Relaxed structures: Fm-3m TiN(100) on I41/amd LuPO4(110)

10 cells of TiN(100) on 3 of LuPO4(110), with [01-1] along [001]; the film is strained by −1.2% and −4.9% in the plane and +1.2% along its normal. The learned potential PET-MAD placed the film on the substrate, for up to three pairs of terminations. DFT then relaxed up to 6 Å on each side of the interface, with the rest of the substrate held and the rest of the film rigid, and the same atoms of each slab alone.

The strained slab of Fm-3m TiN(100) alone (60 N and 60 Ti atoms), relaxed in r2SCAN+rVV10:
120
Lattice="3.1275 5.0178 0 -13.6397 5.0178 0 0 0 24" pbc="T T F"
N -1.22 0.768 6.585
N -3.636 2.273 6.585
N 0.343 3.277 6.585
N -6.051 3.779 6.585
N -2.072 4.782 6.585
N -8.466 5.284 6.585
N -4.487 6.287 6.585
N -10.881 6.789 6.585
N -6.902 7.793 6.585
N -9.318 9.298 6.585
Ti 0.769 1.27 6.785
Ti -1.646 2.775 6.785
Ti -8.04 3.277 6.785
Ti 2.333 3.779 6.785
Ti -4.061 4.28 6.785
Ti -10.456 4.782 6.785
Ti -0.082 5.284 6.785
Ti -6.477 5.786 6.785
Ti -2.498 6.789 6.785
Ti -8.892 7.291 6.785
Ti -1.22 0.768 8.828
N 0.769 1.27 8.773
Ti -3.636 2.273 8.828
N -1.646 2.775 8.773
N -8.04 3.277 8.773
Ti 0.343 3.277 8.828
Ti -6.051 3.779 8.828
N 2.333 3.779 8.773
N -4.061 4.28 8.773
N -10.456 4.782 8.773
Ti -2.072 4.782 8.828
Ti -8.466 5.284 8.828
N -0.082 5.284 8.773
N -6.477 5.786 8.773
Ti -4.487 6.287 8.828
Ti -10.881 6.789 8.828
N -2.498 6.789 8.773
N -8.892 7.291 8.773
Ti -6.902 7.793 8.828
Ti -9.318 9.298 8.828
Ti 0.769 1.27 10.878
Ti -1.646 2.775 10.878
Ti -8.041 3.277 10.878
Ti 2.333 3.779 10.878
Ti -4.062 4.28 10.878
Ti -10.456 4.782 10.878
Ti -0.083 5.284 10.878
Ti -6.477 5.786 10.878
Ti -2.498 6.789 10.878
Ti -8.892 7.291 10.878
N -1.221 0.768 10.961
N -3.636 2.273 10.961
N 0.343 3.277 10.961
N -6.051 3.779 10.961
N -2.072 4.782 10.961
N -8.466 5.284 10.961
N -4.487 6.288 10.961
N -10.882 6.789 10.961
N -6.902 7.793 10.961
N -9.318 9.298 10.961
Ti -1.22 0.769 13.086
N 0.77 1.269 13.055
Ti -3.636 2.274 13.086
N -1.645 2.774 13.055
N -8.04 3.276 13.055
Ti 0.343 3.277 13.086
Ti -6.051 3.779 13.086
N 2.333 3.778 13.055
N -4.061 4.279 13.055
N -10.455 4.781 13.055
Ti -2.072 4.783 13.086
Ti -8.466 5.285 13.086
N -0.082 5.283 13.055
N -6.476 5.785 13.055
Ti -4.487 6.288 13.086
Ti -10.881 6.79 13.086
N -2.497 6.788 13.055
N -8.891 7.29 13.055
Ti -6.902 7.794 13.086
Ti -9.318 9.299 13.086
N -1.222 0.766 15.206
Ti 0.766 1.268 15.184
N -3.637 2.271 15.206
Ti -1.649 2.773 15.184
Ti -8.043 3.275 15.184
N 0.342 3.275 15.206
N -6.052 3.776 15.206
Ti 2.33 3.777 15.184
Ti -4.064 4.279 15.184
Ti -10.458 4.78 15.184
N -2.073 4.78 15.206
N -8.467 5.282 15.206
Ti -0.085 5.282 15.184
Ti -6.479 5.784 15.184
N -4.488 6.285 15.206
N -10.882 6.787 15.206
Ti -2.5 6.787 15.184
Ti -8.895 7.289 15.184
N -6.903 7.79 15.206
N -9.319 9.296 15.206
Ti -1.222 0.766 17.216
Ti -3.637 2.272 17.216
Ti 0.342 3.275 17.216
Ti -6.053 3.777 17.216
Ti -2.074 4.781 17.216
Ti -8.468 5.282 17.216
Ti -4.489 6.286 17.216
Ti -10.883 6.788 17.216
Ti -6.904 7.791 17.216
Ti -9.319 9.297 17.216
N 0.767 1.27 17.433
N -1.648 2.775 17.433
N -8.042 3.277 17.433
N 2.331 3.779 17.433
N -4.063 4.28 17.433
N -10.457 4.782 17.433
N -0.084 5.284 17.433
N -6.478 5.786 17.433
N -2.499 6.789 17.433
N -8.893 7.291 17.433
